Relaxed structures: P42/n Nb3Si(100) on I4/mmm WSi2(001)

2 cells of Nb3Si(100) on 10 of WSi2(001), with [001] along [130]; the film is strained by −0.7% and −2.4% in the plane and +1.7% along its normal. The learned potential PET-MAD placed the film on the substrate, for up to three pairs of terminations. DFT then relaxed up to 6 Å on each side of the interface, with the rest of the substrate held and the rest of the film rigid, and the same atoms of each slab alone.

The interface (72 Nb, 84 Si and 30 W atoms), relaxed in r2SCAN+rVV10:
186
Lattice="3.2036 9.6108 0 -9.6108 3.2036 0 0 0 40.32" pbc="T T F"
Si -4.8 1.6 7.053
Si -1.596 1.6 7.053
Si -8.003 4.804 7.053
Si -4.8 4.804 7.053
Si -1.596 4.804 7.053
Si -8.003 8.007 7.053
Si -4.8 8.007 7.053
Si -1.596 8.007 7.053
Si 1.607 8.007 7.053
Si -4.8 11.211 7.053
W -9.608 3.203 8.33
W -6.405 3.203 8.33
W -3.201 3.203 8.33
W 0.003 3.203 8.33
W -6.405 6.407 8.33
W -3.201 6.407 8.33
W 0.003 6.406 8.33
W -6.405 9.61 8.33
W -3.201 9.61 8.33
W 0.003 9.61 8.33
Si -4.802 1.6 9.58
Si -1.598 1.6 9.58
Si -8.005 4.804 9.58
Si -4.802 4.804 9.58
Si -1.598 4.804 9.58
Si -8.005 8.007 9.58
Si -4.802 8.007 9.58
Si -1.598 8.007 9.58
Si 1.605 8.007 9.58
Si -4.802 11.211 9.58
Si -9.61 3.203 10.885
Si -6.406 3.203 10.885
Si -3.202 3.203 10.885
Si 0.001 3.203 10.885
Si -6.406 6.406 10.885
Si -3.202 6.406 10.885
Si 0.001 6.406 10.885
Si -6.406 9.61 10.885
Si -3.202 9.61 10.885
Si 0.001 9.61 10.885
W -4.805 1.602 12.175
W -1.602 1.602 12.175
W -8.009 4.805 12.175
W -4.805 4.805 12.175
W -1.602 4.805 12.175
W 1.602 4.805 12.175
W -4.805 8.009 12.175
W -1.602 8.009 12.175
W 1.602 8.009 12.175
W -4.805 11.213 12.175
Si 0.007 3.221 13.426
Si 3.194 9.59 13.445
Si -6.394 3.2 13.483
Si -3.225 3.197 13.481
Si -6.388 6.438 13.485
Si -3.205 6.44 13.482
Si 0.002 6.413 13.488
Si -6.408 9.612 13.526
Si -3.202 9.591 13.519
Si -0.009 9.586 13.506
Si -7.999 4.833 14.704
Si -1.627 4.76 14.741
Si -1.627 1.594 14.751
Si -4.77 4.837 14.809
Si -4.794 11.215 14.825
Si -1.613 11.197 14.845
Si -7.972 8.04 14.87
Si -4.821 8.024 14.935
Si -1.571 8.02 14.911
Si 1.573 7.986 14.905
W -0.027 3.164 15.91
W 0.028 0.082 15.95
W -3.146 6.333 16.026
W -0.058 6.268 16.022
W -3.198 3.166 16.11
W -6.401 3.294 16.07
W -6.427 6.354 16.053
W 0.033 9.654 16.149
W -6.413 9.694 16.207
W -3.19 9.673 16.163
Si -8.14 4.825 17.236
Si -1.403 1.699 17.383
Si -1.55 4.591 17.365
Si -4.776 11.539 17.385
Si -4.944 1.899 17.499
Si -4.563 4.906 17.495
Si 0.31 7.807 17.789
Si -3.56 7.799 17.862
Si -6.124 7.795 17.957
Si -1.64 9.213 18.296
Nb 0.934 4.07 18.359
Nb 2.496 8.932 18.478
Si 2.023 6.416 19.003
Nb -4.854 9.719 19.046
Nb -6.476 5.192 19.127
Nb -1.513 6.408 19.086
Nb -3.125 1.348 19.25
Si 0.33 1.671 19.34
Si -4.983 3.186 19.948
Nb -1.394 3.522 19.987
Nb -7.865 2.909 20.233
Si -3.33 7.993 20.2
Nb 0.325 8.263 20.272
Nb -6.386 7.771 20.465
Nb -4.088 5.565 20.675
Nb -2.463 10.413 20.722
Nb 0.52 5.606 21.182
Nb -1.092 0.808 21.334
Nb -6.562 10.615 21.309
Nb -8.194 5.834 21.435
Si -1.901 5.11 21.93
Nb -3.334 2.898 22.071
Si -0.327 9.923 22.062
Nb -1.686 7.657 22.159
Nb -6.06 3.757 22.302
Nb -4.466 8.593 22.398
Si -4.269 11.211 22.504
Si -5.828 6.367 22.558
Nb -0.433 3.274 23.155
Nb 1.227 8.055 23.174
Nb -9.08 3.485 23.254
Nb -7.488 8.271 23.274
Nb -3.775 5.461 23.735
Nb -2.238 10.294 23.764
Nb -2.347 1.147 24.236
Nb -0.745 5.952 24.236
Si -4.527 3.022 24.407
Si -2.925 7.827 24.407
Nb -7.251 5.454 24.474
Nb -5.649 10.259 24.474
Nb -6.995 2.57 25.244
Nb -5.393 7.375 25.244
Si -0.106 1.8 25.312
Si 1.496 6.605 25.312
Nb -2.288 3.674 25.485
Nb -0.686 8.479 25.485
Nb 0.772 4.152 25.947
Nb 2.373 8.957 25.947
Nb -5.178 4.551 26.459
Nb -3.576 9.357 26.459
Nb -4.243 1.572 26.563
Nb -2.641 6.377 26.563
Si -6.793 6.442 27.18
Si -5.191 11.248 27.18
Nb -8.172 4.268 27.327
Nb -6.571 9.073 27.327
Nb -1.321 2 27.587
Nb 0.281 6.805 27.587
Si -1.129 4.568 27.726
Si 0.473 9.374 27.726
Nb -6.093 2.19 28.346
Nb -4.491 6.996 28.346
Nb -3.555 4.022 28.468
Nb -1.953 8.828 28.468
Nb 1.054 4.055 28.943
Nb 2.656 8.861 28.943
Nb -6.389 5.06 29.428
Nb -4.787 9.865 29.428
Si 0.359 1.64 29.564
Si 1.961 6.446 29.564
Nb -3.281 1.352 29.66
Nb -1.679 6.158 29.66
Nb -1.353 3.504 30.421
Nb 0.249 8.31 30.421
Si -5.028 3.18 30.49
Si -3.426 7.986 30.49
Nb -7.825 2.966 30.645
Nb -6.223 7.772 30.645
Nb -4.061 5.566 31.196
Nb -2.459 10.372 31.196
Nb -1.046 0.8 31.614
Nb 0.556 5.606 31.614
Nb -8.167 5.843 31.704
Nb -6.566 10.648 31.704
Nb -3.261 2.95 32.324
Nb -1.659 7.755 32.324
Si -1.886 5.181 32.451
Si -0.284 9.987 32.451
Nb -6.17 3.598 32.731
Nb -4.568 8.403 32.731
Si -5.839 6.187 32.959
Si -4.237 10.992 32.959
Nb -0.398 3.254 33.243
Nb 1.204 8.059 33.243
Nb -8.922 3.45 33.334
Nb -7.32 8.256 33.334

The strained slab of P42/n Nb3Si(100) alone (72 Nb and 24 Si atoms), relaxed in r2SCAN+rVV10:
96
Lattice="3.2036 9.6108 0 -9.6108 3.2036 0 0 0 28" pbc="T T F"
Nb 0.972 4.147 6.695
Nb 2.579 8.951 6.695
Si 0.256 1.725 7.019
Si 1.86 6.53 7.019
Nb -2.883 1.379 7.465
Nb -6.616 5.267 7.468
Nb -1.284 6.187 7.467
Nb -5.013 10.072 7.469
Si -4.911 3.254 7.863
Si -3.312 8.06 7.863
Nb -1.363 3.577 8.074
Nb 0.24 8.382 8.073
Nb -6.308 7.854 8.25
Nb -7.91 3.051 8.251
Nb -3.978 5.642 8.597
Nb -2.375 10.448 8.596
Nb -1.042 0.825 9.283
Nb 0.56 5.63 9.282
Nb -8.302 5.865 9.361
Nb -6.7 10.67 9.361
Si -1.904 5.164 9.974
Si -0.302 9.969 9.973
Nb -3.308 2.927 10.064
Nb -1.706 7.733 10.064
Nb -6.057 3.71 10.286
Si -5.875 6.313 10.318
Nb -4.455 8.515 10.287
Si -4.273 11.118 10.318
Nb -0.405 3.306 11.124
Nb 1.197 8.112 11.125
Nb -9.021 3.476 11.205
Nb -7.42 8.281 11.205
Nb -3.826 5.529 11.674
Nb -2.224 10.335 11.674
Nb -2.327 1.179 12.178
Nb -0.726 5.984 12.178
Si -4.507 3.054 12.349
Si -2.905 7.859 12.349
Nb -7.231 5.486 12.416
Nb -5.63 10.291 12.416
Nb -6.975 2.602 13.186
Nb -5.374 7.408 13.186
Si -0.086 1.832 13.254
Si 1.516 6.638 13.254
Nb -2.268 3.706 13.427
Nb -0.667 8.512 13.427
Nb 0.791 4.184 13.889
Nb 2.393 8.989 13.889
Nb -5.158 4.583 14.401
Nb -3.556 9.389 14.401
Nb -4.224 1.604 14.504
Nb -2.622 6.409 14.504
Si -6.773 6.474 15.122
Si -5.171 11.28 15.122
Nb -8.153 4.3 15.269
Nb -6.551 9.105 15.269
Nb -1.301 2.032 15.529
Nb 0.3 6.838 15.529
Si -1.109 4.601 15.668
Si 0.493 9.406 15.668
Nb -6.073 2.223 16.288
Nb -4.471 7.028 16.288
Nb -3.535 4.055 16.41
Nb -1.933 8.86 16.41
Nb 1.074 4.088 16.885
Nb 2.676 8.893 16.885
Nb -6.369 5.092 17.37
Nb -4.768 9.898 17.37
Si 0.379 1.673 17.506
Si 1.981 6.478 17.506
Nb -3.261 1.385 17.602
Nb -1.659 6.19 17.602
Si -5.008 3.213 18.432
Nb -1.333 3.536 18.363
Si -3.407 8.018 18.432
Nb 0.268 8.342 18.363
Nb -7.805 2.999 18.587
Nb -6.203 7.804 18.587
Nb -4.042 5.599 19.138
Nb -2.44 10.404 19.138
Nb -1.027 0.833 19.556
Nb 0.575 5.638 19.556
Nb -8.148 5.875 19.646
Nb -6.546 10.68 19.646
Nb -3.241 2.982 20.265
Nb -1.639 7.788 20.265
Si -1.867 5.213 20.393
Si -0.265 10.019 20.393
Nb -6.15 3.63 20.673
Nb -4.548 8.436 20.673
Si -5.819 6.219 20.901
Si -4.218 11.025 20.901
Nb -0.379 3.286 21.186
Nb 1.223 8.091 21.186
Nb -8.902 3.483 21.276
Nb -7.301 8.288 21.276

The interface (72 Nb, 84 Si and 30 W atoms), relaxed in r2SCAN+rVV10:
186
Lattice="3.2036 9.6108 0 -9.6108 3.2036 0 0 0 40.32" pbc="T T F"
Si -4.8 1.6 6.972
Si -1.596 1.6 6.972
Si -8.003 4.804 6.972
Si -4.8 4.804 6.972
Si -1.596 4.804 6.972
Si -8.003 8.007 6.972
Si -4.8 8.007 6.972
Si -1.596 8.007 6.972
Si 1.607 8.007 6.972
Si -4.8 11.211 6.972
W -9.608 3.203 8.249
W -6.405 3.203 8.249
W -3.201 3.203 8.249
W 0.003 3.203 8.249
W -6.405 6.407 8.249
W -3.201 6.407 8.249
W 0.003 6.406 8.249
W -6.405 9.61 8.249
W -3.201 9.61 8.249
W 0.003 9.61 8.249
Si -4.802 1.6 9.499
Si -1.598 1.6 9.499
Si -8.005 4.804 9.499
Si -4.802 4.804 9.499
Si -1.598 4.804 9.499
Si -8.005 8.007 9.499
Si -4.802 8.007 9.499
Si -1.598 8.007 9.499
Si 1.605 8.007 9.499
Si -4.802 11.211 9.499
Si -9.61 3.203 10.804
Si -6.406 3.203 10.804
Si -3.202 3.203 10.804
Si 0.001 3.203 10.804
Si -6.406 6.406 10.804
Si -3.202 6.406 10.804
Si 0.001 6.406 10.804
Si -6.406 9.61 10.804
Si -3.202 9.61 10.804
Si 0.001 9.61 10.804
W -4.805 1.602 12.094
W -1.602 1.602 12.094
W -8.009 4.805 12.094
W -4.805 4.805 12.094
W -1.602 4.805 12.094
W 1.602 4.805 12.094
W -4.805 8.009 12.094
W -1.602 8.009 12.094
W 1.602 8.009 12.094
W -4.805 11.213 12.094
Si -6.395 3.209 13.354
Si -3.204 3.21 13.363
Si -0.008 3.228 13.399
Si -6.41 6.438 13.403
Si -3.192 6.436 13.407
Si 0.015 6.404 13.435
Si -6.419 9.594 13.408
Si -3.202 9.597 13.418
Si -0.002 9.588 13.416
Si 3.182 9.58 13.391
Si -8.055 4.832 14.625
Si -1.614 1.574 14.671
Si -4.77 4.878 14.662
Si -1.577 4.864 14.747
Si -4.793 11.215 14.684
Si -1.602 11.173 14.683
Si 1.532 7.94 14.815
Si -4.769 8.02 14.79
Si -1.588 7.994 14.798
Si -7.993 8.024 14.877
W -6.326 3.254 15.834
W -3.182 3.198 15.853
W -6.315 9.604 15.948
W 3.118 9.557 15.945
W -0.071 3.189 16.046
W -6.418 6.346 15.981
W -0.08 9.659 16.03
W -3.2 6.449 16.051
W -3.172 9.677 16.124
W -0.044 6.37 16.157
Si -8.016 4.541 16.975
Si -1.686 1.594 17.227
Si -4.607 4.658 17.225
Si -4.594 11.47 17.196
Si -4.765 1.867 17.282
Si -1.898 4.752 17.334
Si -1.57 8.072 17.471
Si 2.468 7.672 17.836
Si -4.932 7.203 17.866
Nb -7.424 8.176 18.203
Si 0.789 2.89 18.356
Nb -6.422 5.078 18.84
Nb -4.898 9.721 18.85
Si 0.432 6.849 18.854
Nb -9.114 3.242 18.996
Nb 0.841 9.477 19.093
Nb -1.935 10.099 19.343
Nb -0.625 4.632 19.482
Nb -3.494 5.36 19.495
Si -1.067 2.06 19.574
Si -4.957 3.073 19.721
Si -3.328 7.9 19.804
Nb -5.797 7.466 20.489
Nb -6.88 10.424 20.488
Nb -7.331 2.625 20.673
Nb -8.278 5.582 20.719
Nb -1.083 7.472 20.847
Nb -2.842 2.78 21.088
Nb 1.037 5.292 21.548
Si -0.284 9.896 21.537
Nb -0.686 0.496 21.643
Nb -5.401 4.783 21.749
Si -1.91 5.147 21.655
Nb -3.875 9.579 21.731
Nb -5.173 2.092 22.525
Nb -3.599 6.952 22.457
Si -7.106 6.647 22.643
Si -5.643 11.414 22.602
Nb -0.505 3.277 22.774
Nb 1.078 8.03 22.776
Nb -6.303 9.024 23.235
Nb -7.896 4.228 23.261
Nb -3.29 4.244 23.749
Nb -1.685 9.036 23.688
Nb -2.404 1.254 23.813
Nb -0.793 6.096 23.835
Si -5.724 3.691 24.471
Si -4.122 8.496 24.471
Nb -5.525 6.257 24.611
Nb -3.923 11.062 24.611
Nb 1.325 4 24.867
Nb 2.927 8.806 24.867
Si -0.058 1.824 25.012
Si 1.544 6.63 25.012
Nb -4.207 1.883 25.631
Nb -2.606 6.688 25.631
Nb -1.676 3.711 25.729
Nb -0.075 8.516 25.729
Nb -7.626 4.107 26.246
Nb -6.025 8.913 26.246
Nb -4.563 4.585 26.709
Nb -2.961 9.39 26.709
Nb -1.458 0.883 26.947
Nb 0.143 5.688 26.947
Si -6.743 6.46 26.88
Si -5.141 11.265 26.88
Nb 0.4 2.804 27.717
Nb 2.002 7.61 27.717
Si -2.322 5.238 27.785
Si -0.72 10.043 27.785
Nb -6.106 2.307 27.958
Nb -4.504 7.112 27.958
Nb -3.01 2.767 28.444
Nb -1.408 7.572 28.444
Nb -9.021 3.231 28.92
Nb -7.42 8.036 28.92
Nb -6.423 5.013 29.025
Nb -4.821 9.818 29.025
Si -0.962 1.975 29.771
Si 0.64 6.78 29.771
Nb -0.77 4.588 29.851
Nb 0.832 9.393 29.851
Si -4.932 3.151 30.127
Nb -3.519 5.386 30.086
Si -3.33 7.956 30.127
Nb -1.917 10.192 30.086
Nb -7.382 2.677 30.824
Nb -8.179 5.651 30.771
Nb -5.78 7.482 30.824
Nb -6.577 10.457 30.771
Nb -2.842 2.657 31.483
Nb -1.24 7.462 31.483
Nb -0.536 0.471 31.868
Nb 1.066 5.277 31.868
Nb -5.487 4.733 32.02
Nb -3.885 9.539 32.02
Si -1.928 5.045 32.269
Si -0.326 9.851 32.269
Nb -5.574 2.127 32.631
Nb -3.973 6.932 32.631
Nb -0.202 3.025 32.69
Nb 1.4 7.83 32.69
Si -7.058 6.61 33.085
Si -5.456 11.416 33.085
Nb -7.758 4.177 33.41
Nb -6.156 8.982 33.41

The strained slab of P42/n Nb3Si(100) alone (72 Nb and 24 Si atoms), relaxed in r2SCAN+rVV10:
96
Lattice="3.2036 9.6108 0 -9.6108 3.2036 0 0 0 28" pbc="T T F"
Nb -7.808 7.843 6.729
Nb -6.209 12.653 6.725
Nb -6.504 4.931 6.792
Nb -4.9 9.744 6.795
Si -1.031 2.103 6.998
Si 0.573 6.906 6.996
Nb -0.761 4.707 7.285
Nb 0.842 9.511 7.287
Si -4.981 3.069 7.613
Si -3.379 7.876 7.611
Nb -3.649 5.323 7.775
Nb -2.043 10.127 7.777
Nb -8.359 5.583 8.331
Nb -6.757 10.389 8.331
Nb -7.453 2.671 8.369
Nb -5.85 7.478 8.37
Nb -2.779 2.725 8.841
Nb -1.176 7.53 8.84
Nb -0.661 0.487 9.386
Nb 0.94 5.292 9.385
Nb -5.533 4.762 9.612
Si -1.836 5.127 9.555
Nb -3.931 9.567 9.613
Si -0.233 9.932 9.556
Nb -5.187 2.119 10.402
Nb -3.585 6.925 10.402
Si -7.238 6.621 10.461
Si -5.636 11.426 10.461
Nb -0.508 3.233 10.628
Nb 1.095 8.038 10.627
Nb -7.94 4.204 11.094
Nb -6.338 9.009 11.094
Nb -3.326 4.267 11.57
Nb -1.725 9.071 11.57
Nb -2.397 1.295 11.716
Nb -0.795 6.1 11.715
Si -5.751 3.706 12.336
Si -4.149 8.511 12.336
Nb -5.551 6.272 12.476
Nb -3.95 11.077 12.476
Nb 1.299 4.015 12.732
Nb 2.901 8.82 12.732
Si -0.085 1.839 12.877
Si 1.517 6.645 12.877
Nb -4.234 1.898 13.496
Nb -2.632 6.703 13.496
Nb -1.703 3.726 13.595
Nb -0.101 8.531 13.595
Nb -7.653 4.122 14.111
Nb -6.051 8.928 14.111
Nb -4.59 4.6 14.574
Nb -2.988 9.405 14.574
Si -6.769 6.475 14.745
Si -5.168 11.28 14.745
Nb -1.485 0.898 14.812
Nb 0.117 5.703 14.812
Nb 0.373 2.82 15.582
Nb 1.975 7.625 15.582
Si -2.349 5.253 15.65
Si -0.747 10.058 15.65
Nb -6.133 2.322 15.823
Nb -4.531 7.127 15.823
Nb -3.037 2.781 16.309
Nb -1.435 7.587 16.309
Nb -9.048 3.246 16.785
Nb -7.446 8.051 16.785
Nb -6.449 5.027 16.89
Nb -4.848 9.833 16.89
Si -0.988 1.99 17.636
Si 0.613 6.795 17.636
Nb -0.796 4.603 17.717
Nb 0.806 9.408 17.717
Si -4.959 3.166 17.993
Nb -3.545 5.401 17.951
Si -3.357 7.971 17.993
Nb -1.944 10.207 17.951
Nb -8.206 5.666 18.636
Nb -6.604 10.472 18.636
Nb -7.409 2.692 18.689
Nb -5.807 7.497 18.689
Nb -2.869 2.672 19.348
Nb -1.267 7.477 19.348
Nb -0.562 0.486 19.733
Nb 1.04 5.292 19.733
Nb -5.513 4.748 19.885
Nb -3.912 9.554 19.885
Si -1.955 5.06 20.134
Si -0.353 9.865 20.134
Nb -5.601 2.142 20.496
Nb -3.999 6.947 20.496
Nb -0.229 3.04 20.555
Nb 1.373 7.845 20.555
Si -7.084 6.625 20.95
Si -5.482 11.431 20.95
Nb -7.784 4.192 21.275
Nb -6.182 8.998 21.275

The interface (72 Nb, 84 Si and 30 W atoms), relaxed in r2SCAN+rVV10:
186
Lattice="3.2036 9.6108 0 -9.6108 3.2036 0 0 0 40.32" pbc="T T F"
Si -4.8 1.6 6.928
Si -1.596 1.6 6.928
Si -8.003 4.804 6.928
Si -4.8 4.804 6.928
Si -1.596 4.804 6.928
Si -8.003 8.007 6.928
Si -4.8 8.007 6.928
Si -1.596 8.007 6.928
Si 1.607 8.007 6.928
Si -4.8 11.211 6.928
W -9.608 3.203 8.205
W -6.405 3.203 8.205
W -3.201 3.203 8.205
W 0.003 3.203 8.205
W -6.405 6.407 8.205
W -3.201 6.407 8.205
W 0.003 6.406 8.205
W -6.405 9.61 8.205
W -3.201 9.61 8.205
W 0.003 9.61 8.205
Si -4.802 1.6 9.455
Si -1.598 1.6 9.455
Si -8.005 4.804 9.455
Si -4.802 4.804 9.455
Si -1.598 4.804 9.455
Si -8.005 8.007 9.455
Si -4.802 8.007 9.455
Si -1.598 8.007 9.455
Si 1.605 8.007 9.455
Si -4.802 11.211 9.455
Si -9.61 3.203 10.76
Si -6.406 3.203 10.76
Si -3.202 3.203 10.76
Si 0.001 3.203 10.76
Si -6.406 6.406 10.76
Si -3.202 6.406 10.76
Si 0.001 6.406 10.76
Si -6.406 9.61 10.76
Si -3.202 9.61 10.76
Si 0.001 9.61 10.76
W -4.805 1.602 12.05
W -1.602 1.602 12.05
W -8.009 4.805 12.05
W -4.805 4.805 12.05
W -1.602 4.805 12.05
W 1.602 4.805 12.05
W -4.805 8.009 12.05
W -1.602 8.009 12.05
W 1.602 8.009 12.05
W -4.805 11.213 12.05
Si -0.015 3.202 13.305
Si -0.008 6.416 13.305
Si -6.4 3.173 13.375
Si -3.224 3.191 13.361
Si -6.384 6.406 13.353
Si -3.215 6.409 13.358
Si -6.376 9.628 13.352
Si -3.199 9.631 13.377
Si -0.02 9.624 13.376
Si -6.406 12.798 13.373
Si -7.98 4.804 14.605
Si -1.645 4.806 14.605
Si -7.982 8.032 14.587
Si 1.592 8.017 14.643
Si -1.64 1.571 14.689
Si -4.839 4.794 14.716
Si -4.755 8.012 14.704
Si -1.613 8.024 14.673
Si -4.796 1.638 14.786
Si -4.783 11.177 14.789
W 0.003 3.276 15.808
W -0.055 6.409 15.814
W -6.443 3.25 15.945
W -6.396 9.554 15.936
W -3.17 3.263 15.952
W -6.401 6.422 16.03
W -3.211 6.366 15.988
W -3.128 9.544 15.985
W -0.003 9.602 16.001
W 3.126 9.542 16.052
Si -8.22 4.827 16.981
Si 1.5 4.919 17.041
Si 1.398 7.722 17.144
Si -1.51 4.939 17.18
Si -1.286 1.918 17.297
Si -4.588 8.022 17.335
Si -4.863 4.768 17.444
Si -1.576 7.804 17.385
Si -3.596 1.891 17.929
Si -3.194 11.191 17.877
Si -5.985 10.77 18.124
Si -6.982 5.764 18.552
Nb 1.551 9.49 18.739
Nb 0.098 3.902 18.813
Nb -8.037 3.292 18.953
Nb -6.516 8.178 18.958
Nb -2.905 5.034 19.284
Nb 0.02 6.879 19.34
Nb -1.395 9.708 19.272
Nb -1.656 2.399 19.921
Si -4.221 7.2 19.968
Si -5.83 2.379 20.118
Nb -4.155 9.867 20.145
Nb -5.535 4.951 20.342
Nb -6.825 10.681 20.674
Si 1.367 5.199 20.838
Si -0.234 0.426 20.866
Nb -8.338 5.826 20.883
Nb -2.004 7.609 21.282
Nb -3.643 2.795 21.467
Nb -1.084 4.724 21.514
Nb 0.481 9.43 21.456
Nb -5.934 7.901 21.933
Nb -7.596 3.094 21.982
Nb -3.831 5.716 22.431
Nb -2.338 10.472 22.362
Si -5.091 10.313 22.599
Si -6.61 5.505 22.676
Nb 0.814 6.83 22.688
Nb -0.772 2 22.8
Nb 1.251 4.156 23.485
Si -0.931 8.637 23.501
Nb 2.792 8.925 23.484
Si -2.494 3.843 23.551
Nb -5.308 3.625 23.741
Nb -3.731 8.456 23.724
Nb -3.167 1.436 24.181
Nb -1.565 6.241 24.181
Nb -8.165 4.68 24.693
Nb -6.563 9.485 24.693
Nb -5.627 6.505 24.794
Nb -4.025 11.31 24.794
Si -0.981 0.917 25.418
Si 0.621 5.723 25.418
Nb -0.781 3.483 25.558
Nb 0.821 8.289 25.558
Nb -3.542 4.43 25.814
Nb -1.94 9.236 25.814
Si -4.925 2.255 25.959
Si -3.324 7.06 25.959
Nb -7.473 7.119 26.578
Nb -5.871 11.924 26.578
Nb -6.544 4.141 26.677
Nb -4.942 8.946 26.677
Nb -2.883 1.334 27.193
Nb -1.281 6.139 27.193
Nb 0.18 1.811 27.656
Nb 1.782 6.617 27.656
Si -1.999 3.686 27.827
Si -0.397 8.492 27.827
Nb -4.724 6.118 27.894
Nb -3.122 10.924 27.894
Nb -4.457 3.232 28.631
Nb -2.856 8.038 28.631
Si -7.213 5.669 28.742
Si -5.611 10.475 28.742
Nb 0.249 4.341 28.92
Nb 1.851 9.146 28.92
Nb -7.931 3.2 29.408
Nb -6.329 8.005 29.408
Nb -2.622 5.221 29.875
Nb -1.02 10.026 29.875
Nb -1.717 2.237 29.974
Nb -0.116 7.043 29.974
Si -5.848 2.304 30.573
Si -4.246 7.11 30.573
Nb -5.622 4.942 30.692
Nb -4.02 9.748 30.692
Nb -8.352 5.879 31.108
Nb -6.75 10.685 31.108
Si -0.156 0.47 31.187
Si 1.446 5.275 31.187
Nb -3.656 2.93 31.771
Nb -1.011 4.646 31.828
Nb -2.054 7.735 31.771
Nb 0.59 9.451 31.828
Nb -7.549 3.022 32.396
Nb -5.947 7.827 32.396
Nb -3.777 5.564 32.628
Nb -2.175 10.37 32.628
Nb -1.13 2.09 32.946
Nb 0.472 6.895 32.946
Si -6.55 5.391 33.13
Si -4.949 10.196 33.13
Nb 1.083 3.962 33.442
Nb 2.685 8.767 33.442

The strained slab of P42/n Nb3Si(100) alone (72 Nb and 24 Si atoms), relaxed in r2SCAN+rVV10:
96
Lattice="3.2036 9.6108 0 -9.6108 3.2036 0 0 0 28.8" pbc="T T F"
Si -7.457 5.659 6.824
Si -5.856 10.465 6.824
Nb 0.112 4.153 7.322
Nb 1.712 8.958 7.324
Nb -8.15 3.191 7.567
Nb -6.548 7.996 7.567
Nb -1.546 2.261 8.219
Nb -2.78 5.045 8.188
Nb 0.055 7.063 8.217
Nb -1.183 9.847 8.19
Si -5.852 2.417 8.562
Si -4.25 7.222 8.561
Nb -5.669 5.059 8.703
Nb -4.068 9.865 8.703
Nb -8.419 5.769 9.28
Nb -6.818 10.574 9.281
Si -0.26 0.359 9.391
Si 1.342 5.164 9.391
Nb -3.577 2.825 9.86
Nb -1.976 7.63 9.86
Nb -1.082 4.66 10.038
Nb 0.519 9.466 10.037
Nb -7.606 3.088 10.476
Nb -6.003 7.893 10.476
Nb -3.904 5.715 10.912
Nb -2.303 10.521 10.913
Si -6.647 5.484 11.136
Si -5.045 10.29 11.137
Nb -0.792 1.978 11.284
Nb 0.81 6.783 11.284
Nb 1.193 4.105 12.013
Nb 2.794 8.91 12.013
Si -2.534 3.83 12.051
Si -0.932 8.635 12.051
Nb -5.331 3.623 12.234
Nb -3.729 8.429 12.234
Nb -3.183 1.418 12.698
Nb -1.581 6.223 12.698
Nb -8.181 4.662 13.21
Nb -6.579 9.467 13.21
Nb -5.643 6.487 13.31
Nb -4.041 11.292 13.31
Si -0.997 0.899 13.934
Si 0.605 5.705 13.934
Nb -0.797 3.465 14.074
Nb 0.804 8.271 14.074
Nb -3.558 4.412 14.33
Nb -1.956 9.218 14.33
Si -4.941 2.237 14.475
Si -3.34 7.042 14.475
Nb -7.489 7.101 15.095
Nb -5.887 11.906 15.095
Nb -6.56 4.123 15.193
Nb -4.958 8.928 15.193
Nb -2.899 1.316 15.709
Nb -1.297 6.121 15.709
Nb 0.164 1.793 16.172
Nb 1.766 6.599 16.172
Si -2.015 3.668 16.344
Si -0.414 8.474 16.344
Nb -4.74 6.101 16.411
Nb -3.138 10.906 16.411
Nb -4.473 3.215 17.148
Nb -2.872 8.02 17.148
Si -7.229 5.651 17.259
Si -5.627 10.457 17.259
Nb 0.233 4.323 17.436
Nb 1.835 9.128 17.436
Nb -7.947 3.182 17.924
Nb -6.345 7.987 17.924
Nb -2.638 5.203 18.391
Nb -1.036 10.009 18.391
Nb -1.733 2.22 18.49
Nb -0.132 7.025 18.49
Si -5.864 2.286 19.089
Si -4.262 7.092 19.089
Nb -5.638 4.924 19.208
Nb -4.037 9.73 19.208
Nb -8.368 5.862 19.624
Nb -6.766 10.667 19.624
Si -0.172 0.452 19.703
Si 1.429 5.257 19.703
Nb -3.672 2.912 20.287
Nb -1.028 4.628 20.344
Nb -2.07 7.717 20.287
Nb 0.574 9.433 20.344
Nb -7.565 3.004 20.912
Nb -5.963 7.809 20.912
Nb -3.793 5.546 21.144
Nb -2.191 10.352 21.144
Nb -1.146 2.072 21.462
Nb 0.455 6.878 21.462
Si -6.566 5.373 21.646
Si -4.965 10.178 21.646
Nb 1.067 3.944 21.958
Nb 2.669 8.749 21.958
